Relaxed structures from a DFT study of these cases:
- the reaction N-H* + Ru(EtCp)2 → N-Ru(EtCp)* + EtCpH (Ru(EtCp)2 = bis(ethylcyclopentadienyl)ruthenium) at a full inhibitor layer of methanesulfonic acid (bound by MeSO3H + NH2* → CH3SO3* + NH3; 3.4 per nm²), less one molecule per cell, on amorphous Si3N4 with 4.3 NH2 and 4.3 NH per nm²
- bis(ethylcyclopentadienyl)ruthenium adsorbed on a full inhibitor layer of methanesulfonic acid (bound by MeSO3H + NH2* → CH3SO3* + NH3; 3.4 per nm²), less one molecule per cell, on amorphous Si3N4 with 4.3 NH2 and 4.3 NH per nm²
- the reaction [CH3O3S]* + Ru(EtCp)2 → EtCp* + [CH3O3S]Ru(EtCp) (Ru(EtCp)2 = bis(ethylcyclopentadienyl)ruthenium) at a full inhibitor layer of methanesulfonic acid (bound by MeSO3H + NH2* → CH3SO3* + NH3; 3.4 per nm²), less one molecule per cell, on amorphous Si3N4 with 4.3 NH2 and 4.3 NH per nm²
- the reaction N-H* + Ru(EtCp)2 → N-Ru(EtCp)* + EtCpH (Ru(EtCp)2 = bis(ethylcyclopentadienyl)ruthenium) at a full inhibitor layer of methanesulfonic acid (bound by MeSO3H + NH2* → CH3SO3* + NH3; 3.4 per nm²) on amorphous Si3N4 with 4.3 NH2 and 4.3 NH per nm²
- bis(ethylcyclopentadienyl)ruthenium adsorbed on a full inhibitor layer of methanesulfonic acid (bound by MeSO3H + NH2* → CH3SO3* + NH3; 3.4 per nm²) on amorphous Si3N4 with 4.3 NH2 and 4.3 NH per nm²
- the reaction [CH3O3S]* + Ru(EtCp)2 → EtCp* + [CH3O3S]Ru(EtCp) (Ru(EtCp)2 = bis(ethylcyclopentadienyl)ruthenium) at a full inhibitor layer of methanesulfonic acid (bound by MeSO3H + NH2* → CH3SO3* + NH3; 3.4 per nm²) on amorphous Si3N4 with 4.3 NH2 and 4.3 NH per nm²

They can include metastable forms and reference structures, such as a clean host or a free molecule. Learned potentials proposed many of the starting structures, and made any amorphous part.

A slab (C11H40N42O12RuS4Si31), relaxed in r2SCAN+rVV10 with the first 39 atoms held:
141
Lattice="10.7284 0 0 0.5929 10.8538 0 0 0 30" pbc="T T F"
H 2.188 4.547 6
H 5.754 2.33 6.18
H 10.494 4.261 6.169
H 3.997 7.335 6.398
H 6.981 8.052 6.417
H 3.483 2.948 6.589
H 6.258 10.457 6.727
H 5.228 4.859 6.786
Si 1.007 4.577 6.898
H 1.956 8.568 7.009
H 10.335 1.802 7.178
N 3.734 6.919 7.282
Si 5.192 1.868 7.478
N 3.711 2.662 7.536
N 8.811 6.255 7.483
H 2.967 10.382 7.474
N 5.474 0.144 7.553
H 8.732 0.884 7.606
H 11.187 8.916 7.608
N 0.959 6.191 7.706
Si 7.428 7.49 7.714
N 8.138 0.096 7.828
Si 4.791 5.75 7.882
Si 2.231 7.385 7.867
N 10.335 8.554 8.019
N 1.193 3.546 8.275
Si 10.277 6.88 8.401
N 3.258 10.443 8.433
Si 10.619 2.415 8.501
N 6.178 6.616 8.522
Si 6.697 0.455 8.707
N 6.376 2.136 8.839
Si 2.889 3.427 8.774
Si 9.291 9.658 8.783
Si 8.696 4.95 8.914
N 7.897 8.588 8.904
N 9.094 3.269 8.985
N 3.942 4.813 9.137
N 2.371 7.853 9.543
Si 2.249 0.797 9.61
N 0.528 1.132 9.568
Si 3.474 9.26 9.642
Si 7.486 3.039 9.819
N 9.801 5.983 9.775
N 7.272 4.749 9.884
N 3.06 2.277 10.009
N 4.979 8.636 9.989
Si 6.622 8.943 10.013
Si 6.424 6.213 10.221
N 7.123 10.537 10.348
N 9.665 10.462 10.31
Si 3.935 5.089 10.836
N 3.396 10.567 10.801
Si 10.534 0.215 10.908
Si 1.989 7.105 11.138
N 6.981 7.654 11.143
N 5.018 6.285 11.234
N 2.32 5.35 11.331
N 7.74 2.445 11.429
Si 10.056 5.77 11.424
Si 8.467 10.235 11.507
Si 3.632 2.448 11.635
Si 4.762 7.958 11.64
N 4.626 3.792 11.679
N 10.52 4.094 11.68
N 0.972 9.666 11.684
N 0.414 7.041 11.808
N 3.085 8.042 12.129
N 4.725 1.247 12.167
N 10.425 1.364 12.248
Si 9.397 2.806 12.214
Si 1.399 4.2 12.261
Si 4.328 10.708 12.254
Si 6.434 1.648 12.405
N 8.687 5.973 12.403
N 9.029 8.804 12.415
Si 7.979 7.475 12.505
N 2.169 2.684 12.582
H 4.887 4.103 12.611
Si 10.72 8.534 12.61
N 5.227 9.304 12.656
N 7.249 0.225 12.834
Si 2.156 9.359 12.941
H 6.161 9.533 12.974
H 8.539 5.229 13.091
Si 1.206 1.366 13.186
N 2.324 0.034 13.312
H 7.709 0.159 13.732
N 8.957 3.464 13.721
O 6.331 2.581 13.831
O 1.057 4.732 13.861
O 7.083 7.484 13.945
N 0.983 8.764 14.019
H 8.247 3.05 14.295
H 9.68 3.882 14.289
O 3.307 5.447 14.487
H 4.665 9.213 14.742
O 0.67 1.658 14.784
O 9.085 0.76 14.991
O 4.191 2.503 15.027
S 1.978 5.257 14.984
S 5.567 2.121 15.141
O 9.11 6.821 15.186
O 5.866 0.744 15.415
S 7.747 7.23 15.365
H 8.391 9.478 15.488
O 1.25 6.38 15.555
S 10.13 1.451 15.688
Ru 2.156 8.305 15.713
C 4.128 9.028 15.659
H 2.344 3.105 15.831
H 6.245 4.198 16.015
H 2.596 0.147 16.094
O 6.86 6.372 16.094
H 4.597 6.873 16.054
C 7.723 8.841 16.065
H 6.708 9.229 16.062
C 1.936 4.027 16.226
O 9.821 2.716 16.303
C 6.364 3.158 16.315
H 7.417 2.889 16.382
C 4.102 7.777 16.366
C 3.323 9.966 16.368
H 0.829 10.286 16.491
H 0.906 3.922 16.56
C 10.695 0.391 16.946
H 2.571 4.411 17.023
H 8.092 8.729 17.084
H 5.865 2.971 17.265
H 0.811 0.851 17.453
C 3.289 7.926 17.524
C 2.781 9.26 17.502
H 9.851 0.283 17.626
H 0.93 6.504 18.101
H 3.392 5.927 18.2
H 2.106 9.659 18.244
C 3.014 6.887 18.564
C 1.546 6.763 18.962
H 1.17 7.704 19.369
H 3.616 7.118 19.452
H 1.414 5.999 19.731

A slab (C17H49N43O9RuS3Si31), relaxed in r2SCAN+rVV10 with the first 39 atoms held:
153
Lattice="10.7284 0 0 0.5929 10.8538 0 0 0 27.5" pbc="T T F"
H 2.188 4.547 6
H 5.754 2.33 6.18
H 10.494 4.261 6.169
H 3.997 7.335 6.398
H 6.981 8.052 6.417
H 3.483 2.948 6.589
H 6.258 10.457 6.727
H 5.228 4.859 6.786
Si 1.007 4.577 6.898
H 1.956 8.568 7.009
H 10.335 1.802 7.178
N 3.734 6.919 7.282
Si 5.192 1.868 7.478
N 3.711 2.662 7.536
N 8.811 6.255 7.483
H 2.967 10.382 7.474
N 5.474 0.144 7.553
H 8.732 0.884 7.605
H 11.187 8.916 7.608
N 0.959 6.191 7.706
Si 7.428 7.49 7.714
N 8.138 0.096 7.828
Si 4.791 5.75 7.882
Si 2.231 7.385 7.867
N 10.335 8.554 8.019
N 1.193 3.546 8.275
Si 10.277 6.88 8.401
N 3.258 10.443 8.433
Si 10.619 2.415 8.501
N 6.178 6.616 8.522
Si 6.697 0.455 8.707
N 6.376 2.136 8.839
Si 2.889 3.427 8.774
Si 9.291 9.658 8.783
Si 8.696 4.95 8.914
N 7.897 8.588 8.904
N 9.094 3.269 8.985
N 3.942 4.813 9.137
N 2.371 7.853 9.543
Si 2.264 0.796 9.616
N 0.54 1.136 9.552
Si 3.487 9.261 9.634
Si 7.501 3.027 9.841
N 9.8 5.958 9.788
N 7.276 4.74 9.893
N 3.064 2.268 10.009
N 4.982 8.633 10.021
Si 6.639 8.92 10.037
Si 6.419 6.194 10.209
N 7.098 10.533 10.345
N 9.637 10.522 10.311
Si 3.932 5.088 10.83
N 3.434 10.563 10.809
Si 10.521 0.264 10.877
Si 1.964 7.069 11.099
N 7.047 7.581 11.081
N 5.013 6.286 11.234
N 2.307 5.341 11.301
N 7.809 2.463 11.453
Si 10.04 5.753 11.451
Si 8.417 10.346 11.516
Si 3.67 2.447 11.629
N 4.643 3.788 11.599
Si 4.698 7.932 11.631
N 0.97 9.685 11.582
N 11.107 7.064 11.731
N 10.532 4.116 11.818
N 3.034 7.99 12.133
N 4.749 1.266 12.243
N 10.496 1.354 12.253
Si 9.433 2.766 12.283
Si 1.445 4.233 12.335
Si 4.394 10.705 12.261
Si 10.646 8.583 12.409
N 8.964 8.862 12.358
H 5.069 4.015 12.498
N 8.753 6.035 12.548
Si 7.947 7.506 12.489
Si 6.467 1.793 12.568
N 2.218 2.702 12.607
N 5.274 9.265 12.601
Si 2.14 9.354 12.816
N 7.376 0.385 12.889
Si 1.275 1.363 13.182
H 8.495 5.294 13.194
N 2.935 10.822 13.307
H 5.592 9.128 13.55
N 6.224 2.932 13.787
N 0.868 8.793 13.849
H 8.067 10.813 13.799
N 9.056 3.231 13.892
O 1.291 4.933 13.894
O 7.032 7.587 13.91
H 6.931 3.576 14.107
O 3.705 5.162 14.334
H 9.811 3.696 14.379
H 8.654 2.529 14.502
H 5.474 2.813 14.451
H 1.049 8.029 14.492
O 0.871 1.73 14.777
S 2.411 5.374 14.915
H 9.638 6.973 15.066
O 7.286 5.58 15.302
O 9.507 0.577 15.419
O 2.063 6.685 15.393
S 7.301 7.013 15.359
H 5.397 10.024 15.379
H 9.051 8.612 15.502
H 3.25 1.347 15.596
C 8.955 7.544 15.695
C 5.098 0.118 15.802
H 1.697 9.91 15.761
S 10.732 1.111 15.945
H 2.405 3.257 15.934
C 4.257 1.26 15.971
C 2.145 4.262 16.247
O 6.397 7.701 16.226
C 6.368 0.422 16.383
H 7.818 10.621 16.422
H 1.1 4.304 16.542
C 1.588 10.649 16.552
C 5.009 2.259 16.668
H 8.066 2.934 16.725
H 9.141 7.323 16.745
H 1.957 0.186 16.887
C 6.324 1.751 16.916
O 10.663 2.142 16.939
H 4.669 3.247 16.934
H 2.785 4.601 17.06
H 1.031 10.232 17.391
C 7.459 2.503 17.529
Ru 4.839 0.485 17.925
H 6.505 4.411 17.926
H 8.121 1.801 18.045
H 3.509 9.195 18.403
C 7.031 3.623 18.468
H 8.548 10.294 18.682
H 7.902 4.076 18.944
H 6.083 8.709 18.934
C 4.176 9.866 18.923
C 5.547 9.601 19.221
H 6.368 3.245 19.251
C 3.264 0.31 19.431
H 2.305 0.803 19.372
C 8.523 10.04 19.743
H 8.309 8.973 19.828
C 6.089 10.732 19.915
C 4.442 0.84 20.04
H 9.514 10.214 20.165
H 7.162 1.077 20.443
C 6.881 0.02 20.469
H 4.529 1.804 20.52
H 7.458 10.589 21.528

A slab (C17H49N43O9RuS3Si31), relaxed in r2SCAN+rVV10 with the first 39 atoms held:
153
Lattice="10.7284 0 0 0.5929 10.8538 0 0 0 27.5" pbc="T T F"
H 2.188 4.547 6
H 5.754 2.33 6.18
H 10.494 4.261 6.169
H 3.997 7.335 6.398
H 6.981 8.052 6.417
H 3.483 2.948 6.589
H 6.258 10.457 6.727
H 5.228 4.859 6.786
Si 1.007 4.577 6.898
H 1.956 8.568 7.009
H 10.335 1.802 7.178
N 3.734 6.919 7.282
Si 5.192 1.868 7.478
N 3.711 2.662 7.536
N 8.811 6.255 7.483
H 2.967 10.382 7.474
N 5.474 0.144 7.553
H 8.732 0.884 7.605
H 11.187 8.916 7.608
N 0.959 6.191 7.706
Si 7.428 7.49 7.714
N 8.138 0.096 7.828
Si 4.791 5.75 7.882
Si 2.231 7.385 7.867
N 10.335 8.554 8.019
N 1.193 3.546 8.275
Si 10.277 6.88 8.401
N 3.258 10.443 8.433
Si 10.619 2.415 8.501
N 6.178 6.616 8.522
Si 6.697 0.455 8.707
N 6.376 2.136 8.839
Si 2.889 3.427 8.774
Si 9.291 9.658 8.783
Si 8.696 4.95 8.914
N 7.897 8.588 8.904
N 9.094 3.269 8.985
N 3.942 4.813 9.137
N 2.371 7.853 9.543
Si 2.263 0.796 9.616
N 0.54 1.136 9.553
Si 3.486 9.261 9.637
Si 7.499 3.028 9.843
N 9.801 5.957 9.786
N 7.275 4.742 9.891
N 3.068 2.267 10.006
N 4.982 8.636 10.025
Si 6.639 8.923 10.036
Si 6.42 6.196 10.21
N 7.1 10.534 10.347
N 9.638 10.518 10.311
Si 3.934 5.088 10.829
N 3.43 10.564 10.81
Si 10.518 0.263 10.88
Si 1.966 7.069 11.099
N 7.045 7.586 11.083
N 5.014 6.286 11.239
N 2.31 5.341 11.305
Si 10.041 5.752 11.448
N 7.8 2.472 11.458
Si 8.419 10.341 11.517
Si 3.666 2.444 11.628
N 4.636 3.789 11.608
Si 4.701 7.937 11.634
N 0.966 9.687 11.594
N 11.109 7.061 11.728
N 10.528 4.116 11.818
N 3.036 7.992 12.125
N 4.744 1.264 12.239
N 10.486 1.354 12.254
Si 9.425 2.767 12.286
Si 1.442 4.226 12.329
Si 4.389 10.705 12.263
Si 10.651 8.576 12.415
N 8.97 8.859 12.362
H 5.064 4.008 12.508
N 8.754 6.035 12.542
Si 7.951 7.507 12.486
Si 6.459 1.788 12.572
N 2.207 2.694 12.587
N 5.268 9.266 12.616
Si 2.141 9.349 12.82
N 7.359 0.372 12.883
Si 1.269 1.365 13.18
H 8.496 5.289 13.185
N 2.926 10.823 13.308
H 5.574 9.138 13.572
H 7.569 0.019 13.804
N 6.207 2.903 13.812
N 9.045 3.241 13.889
O 1.3 4.928 13.888
O 7.039 7.582 13.912
N 0.882 8.765 13.855
H 6.876 3.589 14.124
H 5.425 2.798 14.443
H 9.798 3.69 14.393
H 8.576 2.59 14.506
H 1.089 7.988 14.471
O 3.599 4.558 14.704
O 0.848 1.745 14.773
S 2.384 5.267 14.981
H 9.651 6.99 15.001
O 2.442 6.693 15.136
O 7.345 5.526 15.218
O 9.545 0.401 15.255
S 7.326 6.956 15.334
H 4.54 10.586 15.331
H 9.048 8.585 15.56
C 8.972 7.504 15.681
C 4.663 0.369 15.828
H 1.836 9.985 15.822
H 7.149 10.035 15.769
S 10.658 1.066 15.868
C 6.047 0.091 16.05
O 6.409 7.582 16.232
H 1.513 3.539 16.339
C 4.381 1.651 16.396
H 3.431 2.164 16.358
C 1.596 4.619 16.413
H 0.605 5.062 16.49
C 1.6 10.727 16.582
C 6.613 1.2 16.75
H 9.179 7.221 16.712
O 10.39 2.097 16.829
H 5.758 4.266 16.764
H 1.904 0.366 16.959
H 7.646 1.308 17.048
C 5.586 2.171 16.975
H 2.209 4.917 17.261
H 1.038 10.273 17.399
C 5.773 3.529 17.575
Ru 5.049 0.285 17.965
H 6.772 3.582 18.016
H 8.662 9.778 17.996
H 3.717 3.752 18.223
H 5.927 8.317 18.54
C 4.724 3.899 18.617
H 3.441 9.304 18.554
H 8.272 8.237 18.762
H 4.823 4.943 18.92
C 8.702 9.225 18.938
C 5.624 9.235 19.019
C 4.301 9.771 19.008
H 9.747 9.091 19.225
H 4.815 3.265 19.499
C 3.73 0.167 19.703
C 6.478 10.15 19.718
H 2.885 0.817 19.874
C 7.931 9.967 20.024
C 5.069 0.396 20.142
H 7.788 0.096 20.192
H 5.418 1.245 20.711
H 8.026 9.42 20.97

A slab (C17H49N43O9RuS3Si31), relaxed in r2SCAN+rVV10 with the first 39 atoms held:
153
Lattice="10.7284 0 0 0.5929 10.8538 0 0 0 27.5" pbc="T T F"
H 2.188 4.547 6
H 5.754 2.33 6.18
H 10.494 4.261 6.169
H 3.997 7.335 6.398
H 6.981 8.052 6.417
H 3.483 2.948 6.589
H 6.258 10.457 6.727
H 5.228 4.859 6.786
Si 1.007 4.577 6.898
H 1.956 8.568 7.009
H 10.335 1.802 7.178
N 3.734 6.919 7.282
Si 5.192 1.868 7.478
N 3.711 2.662 7.536
N 8.811 6.255 7.483
H 2.967 10.382 7.474
N 5.474 0.144 7.553
H 8.732 0.884 7.605
H 11.187 8.916 7.608
N 0.959 6.191 7.706
Si 7.428 7.49 7.714
N 8.138 0.096 7.828
Si 4.791 5.75 7.882
Si 2.231 7.385 7.867
N 10.335 8.554 8.019
N 1.193 3.546 8.275
Si 10.277 6.88 8.401
N 3.258 10.443 8.433
Si 10.619 2.415 8.501
N 6.178 6.616 8.522
Si 6.697 0.455 8.707
N 6.376 2.136 8.839
Si 2.889 3.427 8.774
Si 9.291 9.658 8.783
Si 8.696 4.95 8.914
N 7.897 8.588 8.904
N 9.094 3.269 8.985
N 3.942 4.813 9.137
N 2.371 7.853 9.543
Si 2.26 0.795 9.615
N 0.538 1.134 9.553
Si 3.486 9.261 9.638
Si 7.497 3.031 9.842
N 9.8 5.959 9.787
N 7.274 4.743 9.89
N 3.065 2.267 10.006
N 4.982 8.639 10.034
Si 6.64 8.919 10.039
Si 6.42 6.197 10.21
N 7.101 10.531 10.348
N 9.639 10.512 10.313
Si 3.933 5.09 10.83
N 3.425 10.564 10.81
Si 10.518 0.26 10.882
Si 1.963 7.069 11.097
N 7.053 7.582 11.081
N 5.014 6.288 11.234
N 2.303 5.339 11.285
N 7.795 2.48 11.461
Si 10.038 5.755 11.45
Si 8.42 10.332 11.518
Si 3.673 2.444 11.622
N 4.643 3.789 11.604
Si 4.694 7.933 11.641
N 0.961 9.688 11.608
N 11.107 7.062 11.732
N 10.529 4.115 11.811
N 3.029 7.994 12.127
N 4.747 1.258 12.234
N 10.493 1.36 12.25
Si 9.427 2.772 12.284
Si 1.443 4.231 12.317
Si 4.388 10.7 12.261
Si 10.648 8.573 12.43
N 8.967 8.855 12.374
H 5.046 4.021 12.513
Si 7.946 7.502 12.495
Si 6.462 1.783 12.565
N 2.223 2.703 12.599
N 8.755 6.033 12.551
N 5.266 9.262 12.622
Si 2.139 9.349 12.828
N 7.366 0.372 12.88
Si 1.275 1.366 13.172
H 8.495 5.283 13.189
N 2.933 10.823 13.311
H 5.527 9.13 13.591
H 7.594 0.027 13.799
N 6.191 2.878 13.827
N 9.047 3.251 13.885
O 1.302 4.931 13.874
O 7.022 7.578 13.91
N 0.883 8.766 13.868
H 6.849 3.571 14.147
O 3.677 5.536 14.143
H 9.796 3.708 14.389
H 8.581 2.598 14.501
H 5.484 2.664 14.516
H 1.056 8.007 14.519
O 0.866 1.745 14.762
S 2.437 5.415 14.854
O 7.206 5.464 15.149
H 9.528 6.963 15.169
O 9.531 0.474 15.257
S 7.178 6.888 15.32
H 2.913 3.21 15.428
O 1.909 6.552 15.558
H 7.193 10.032 15.578
C 8.789 7.41 15.834
H 8.851 8.497 15.819
H 1.771 9.998 15.833
S 10.66 1.119 15.862
H 4.532 10.278 15.851
C 6.093 0.018 16.026
C 2.559 4.077 15.981
C 4.677 0.143 16.175
O 6.184 7.478 16.158
H 1.586 3.882 16.428
C 6.707 1.181 16.589
H 7.765 1.382 16.612
C 1.542 10.739 16.597
H 3.288 4.38 16.731
C 4.427 1.385 16.841
O 10.426 2.179 16.802
H 5.691 4.141 16.838
H 8.926 7.03 16.847
H 1.846 0.343 17.006
H 3.461 1.777 17.123
C 5.678 2.038 17.096
H 0.942 10.295 17.39
H 8.013 3.566 17.53
C 5.849 3.419 17.651
Ru 5.612 0.106 18.138
C 7.216 3.682 18.267
H 5.063 3.602 18.391
H 6.881 8.171 18.58
H 7.268 4.7 18.657
H 9.298 9.371 18.713
H 8.89 1.026 18.757
H 7.413 2.988 19.086
C 6.608 9.064 19.122
H 4.377 8.931 19.168
C 5.275 9.47 19.425
H 10.229 0.276 19.636
C 9.147 0.421 19.627
C 9.009 9.94 19.604
C 7.516 10.047 19.63
C 5.346 10.713 20.125
C 6.132 0.214 20.253
H 3.916 0.426 20.503
H 8.893 0.996 20.521
H 9.326 9.336 20.464
H 6.508 1.097 20.747

A slab (C3H31N43O9S3Si31), relaxed in r2SCAN+rVV10 with the first 39 atoms held:
120
Lattice="10.7284 0 0 0.5929 10.8538 0 0 0 25" pbc="T T F"
H 2.188 4.547 6
H 5.754 2.33 6.18
H 10.494 4.261 6.169
H 3.997 7.335 6.398
H 6.981 8.052 6.418
H 3.483 2.948 6.589
H 6.258 10.457 6.727
H 5.228 4.859 6.786
Si 1.007 4.577 6.898
H 1.956 8.568 7.009
H 10.335 1.802 7.179
N 3.734 6.919 7.282
Si 5.192 1.868 7.478
N 3.711 2.662 7.536
N 8.811 6.255 7.483
H 2.967 10.382 7.474
N 5.474 0.144 7.553
H 8.732 0.884 7.606
H 11.187 8.916 7.608
N 0.959 6.191 7.706
Si 7.428 7.49 7.714
N 8.138 0.096 7.828
Si 4.791 5.75 7.882
Si 2.231 7.385 7.867
N 10.335 8.554 8.019
N 1.193 3.546 8.275
Si 10.277 6.88 8.401
N 3.258 10.443 8.433
Si 10.619 2.415 8.501
N 6.178 6.616 8.522
Si 6.697 0.455 8.707
N 6.376 2.136 8.839
Si 2.889 3.427 8.774
Si 9.291 9.658 8.783
Si 8.696 4.95 8.914
N 7.897 8.588 8.904
N 9.094 3.269 8.985
N 3.942 4.813 9.137
N 2.371 7.853 9.543
Si 2.26 0.795 9.615
N 0.538 1.135 9.555
Si 3.485 9.261 9.637
Si 7.497 3.03 9.845
N 9.801 5.958 9.788
N 7.274 4.742 9.89
N 3.07 2.265 10.003
N 4.98 8.637 10.031
Si 6.638 8.92 10.037
Si 6.421 6.198 10.209
N 7.1 10.532 10.349
N 9.637 10.511 10.313
Si 3.934 5.091 10.828
N 3.423 10.565 10.81
Si 10.516 0.261 10.884
Si 1.964 7.069 11.099
N 7.052 7.582 11.077
N 5.014 6.288 11.233
N 2.306 5.339 11.287
N 7.794 2.48 11.465
Si 10.04 5.755 11.452
Si 8.418 10.326 11.52
Si 3.674 2.443 11.619
N 4.652 3.787 11.601
Si 4.694 7.934 11.64
N 0.961 9.69 11.613
N 11.11 7.06 11.735
N 10.533 4.118 11.817
N 3.029 7.992 12.131
N 4.744 1.261 12.241
N 10.485 1.362 12.25
Si 9.424 2.778 12.287
Si 1.448 4.23 12.321
Si 4.383 10.701 12.262
Si 10.649 8.57 12.431
N 8.969 8.85 12.37
H 5.026 4.056 12.508
N 8.753 6.031 12.548
Si 7.944 7.499 12.491
Si 6.46 1.779 12.571
N 2.225 2.699 12.59
N 5.261 9.266 12.618
Si 2.138 9.349 12.835
N 7.35 0.356 12.884
Si 1.269 1.371 13.17
H 8.499 5.281 13.189
N 2.929 10.829 13.315
H 5.541 9.128 13.581
H 7.645 0.056 13.801
N 6.221 2.815 13.89
N 9.033 3.272 13.88
O 1.333 4.914 13.888
O 6.997 7.577 13.881
N 0.881 8.765 13.872
O 3.74 5.385 14.12
H 6.81 3.589 14.157
H 5.344 2.808 14.385
H 9.786 3.719 14.387
H 8.553 2.636 14.503
H 1.061 8.005 14.52
O 0.85 1.784 14.743
S 2.502 5.364 14.847
O 7.156 5.517 15.201
H 9.499 6.986 15.172
O 9.508 0.556 15.336
S 7.148 6.946 15.321
H 2.855 3.151 15.523
O 2.05 6.555 15.509
H 8.829 8.563 15.718
C 8.762 7.479 15.806
H 1.74 10.044 15.847
S 10.668 1.193 15.889
C 2.563 4.067 16.032
O 6.164 7.588 16.132
H 1.585 3.948 16.494
C 1.581 10.821 16.592
O 10.493 2.27 16.817
H 3.312 4.368 16.762
H 8.892 7.166 16.841
H 1.922 0.437 16.893
H 1.054 10.423 17.458

A slab (C3H31N43O9S3Si31), relaxed in r2SCAN+rVV10 with the first 39 atoms held:
120
Lattice="10.7284 0 0 0.5929 10.8538 0 0 0 25" pbc="T T F"
H 2.188 4.547 6
H 5.754 2.33 6.18
H 10.494 4.261 6.169
H 3.997 7.335 6.398
H 6.981 8.052 6.418
H 3.483 2.948 6.589
H 6.258 10.457 6.727
H 5.228 4.859 6.786
Si 1.007 4.577 6.898
H 1.956 8.568 7.009
H 10.335 1.802 7.179
N 3.734 6.919 7.282
Si 5.192 1.868 7.478
N 3.711 2.662 7.536
N 8.811 6.255 7.483
H 2.967 10.382 7.474
N 5.474 0.144 7.553
H 8.732 0.884 7.606
H 11.187 8.916 7.608
N 0.959 6.191 7.706
Si 7.428 7.49 7.714
N 8.138 0.096 7.828
Si 4.791 5.75 7.882
Si 2.231 7.385 7.867
N 10.335 8.554 8.019
N 1.193 3.546 8.275
Si 10.277 6.88 8.401
N 3.258 10.443 8.433
Si 10.619 2.415 8.501
N 6.178 6.616 8.522
Si 6.697 0.455 8.707
N 6.376 2.136 8.839
Si 2.889 3.427 8.774
Si 9.291 9.658 8.783
Si 8.696 4.95 8.914
N 7.897 8.588 8.904
N 9.094 3.269 8.985
N 3.942 4.813 9.137
N 2.371 7.853 9.543
Si 2.26 0.795 9.615
N 0.538 1.135 9.555
Si 3.485 9.261 9.638
Si 7.497 3.03 9.844
N 9.801 5.958 9.788
N 7.274 4.742 9.89
N 3.07 2.265 10.003
N 4.981 8.639 10.032
Si 6.639 8.92 10.038
Si 6.421 6.198 10.21
N 7.1 10.532 10.349
N 9.638 10.511 10.313
Si 3.934 5.09 10.827
N 3.424 10.565 10.811
Si 10.517 0.26 10.883
Si 1.964 7.069 11.099
N 7.052 7.583 11.078
N 5.014 6.288 11.234
N 2.306 5.338 11.288
N 7.793 2.477 11.463
Si 10.039 5.755 11.452
Si 8.419 10.328 11.519
Si 3.674 2.443 11.619
N 4.652 3.787 11.601
Si 4.694 7.934 11.64
N 0.961 9.689 11.614
N 11.11 7.061 11.735
N 10.532 4.118 11.817
N 3.029 7.992 12.132
N 4.744 1.261 12.242
N 10.486 1.362 12.248
Si 9.424 2.776 12.287
Si 1.447 4.23 12.32
Si 4.383 10.701 12.263
Si 10.649 8.571 12.433
N 8.968 8.852 12.371
H 5.029 4.054 12.506
N 8.753 6.033 12.547
Si 7.944 7.501 12.492
Si 6.462 1.78 12.572
N 2.225 2.699 12.59
N 5.262 9.265 12.62
Si 2.138 9.349 12.836
N 7.357 0.362 12.884
Si 1.268 1.37 13.17
H 8.5 5.288 13.194
N 2.929 10.829 13.315
H 5.524 9.121 13.587
H 7.621 0.037 13.801
N 6.219 2.817 13.89
N 9.033 3.265 13.88
O 1.332 4.911 13.887
O 7 7.572 13.885
N 0.882 8.764 13.874
O 3.738 5.393 14.12
H 6.815 3.584 14.163
H 5.339 2.815 14.379
H 9.777 3.729 14.385
H 8.563 2.623 14.505
H 1.064 8.003 14.52
O 0.848 1.784 14.742
S 2.5 5.361 14.847
O 7.22 5.522 15.215
H 9.526 7.061 15.155
O 9.503 0.558 15.328
S 7.177 6.951 15.328
H 2.849 3.141 15.503
O 2.041 6.544 15.518
H 8.816 8.612 15.716
C 8.78 7.527 15.798
S 10.657 1.202 15.885
H 1.723 10.052 15.87
C 2.57 4.054 16.022
O 6.185 7.573 16.144
H 1.599 3.939 16.498
C 1.568 10.839 16.605
H 3.333 4.346 16.743
O 10.472 2.287 16.802
H 8.931 7.211 16.829
H 1.91 0.456 16.898
H 1.041 10.454 17.477
